Relaxed point defects in MgSc2TeSb2 (Immm)

Each is one defect in a periodic cell, named by the atoms that it adds and removes. Nearby atoms may have rearranged, and its site needn't be the most stable one. Unless it was free, the lattice is the bulk crystal's, which may come from another functional.

One interstitial H atom (HMg6Sb12Sc12Te6), relaxed in r2SCAN with the lattice free:
37
Lattice="6.3254 -6.2787 2.9587 6.3254 6.2787 -2.9587 0 12.5513 5.9042" pbc="T T T"
Sb 6.325 1.837 -0.001
Sb 2.091 2.144 -0.01
Sb 10.558 2.144 -0.01
H 6.325 3.668 -0.019
Sc 4.22 4.105 0.001
Sc 8.43 4.105 0.001
Te 6.325 6.355 -0.013
Sb 6.325 10.533 -0.008
Te 4.171 0.011 2.949
Te 8.479 0.011 2.949
Sb 4.265 4.186 2.941
Sb 8.385 4.186 2.941
Mg 2.171 6.276 2.946
Mg 10.479 6.276 2.946
Sb 4.224 8.404 2.95
Sb 8.425 8.404 2.95
Sc 2.086 10.366 2.942
Sc 6.325 10.407 2.934
Sc 10.563 10.366 2.942
Te 4.154 12.56 2.943
Te 8.495 12.56 2.943
Sc 6.325 14.637 2.876
Mg 6.325 -6.232 2.954
Sc 6.325 -2.133 2.966
Sc 6.325 2.145 3.011
Sc 2.104 2.239 2.953
Sc 10.546 2.239 2.953
Mg 6.325 6.32 2.951
Sb 6.325 2.042 5.899
Te 6.325 6.321 5.911
Sc 4.244 8.534 5.897
Sc 8.406 8.534 5.897
Sb 2.022 10.414 5.913
Sb 10.627 10.414 5.913
Sb 6.325 10.639 5.901
Mg 3.977 12.488 5.897
Mg 8.672 12.488 5.897
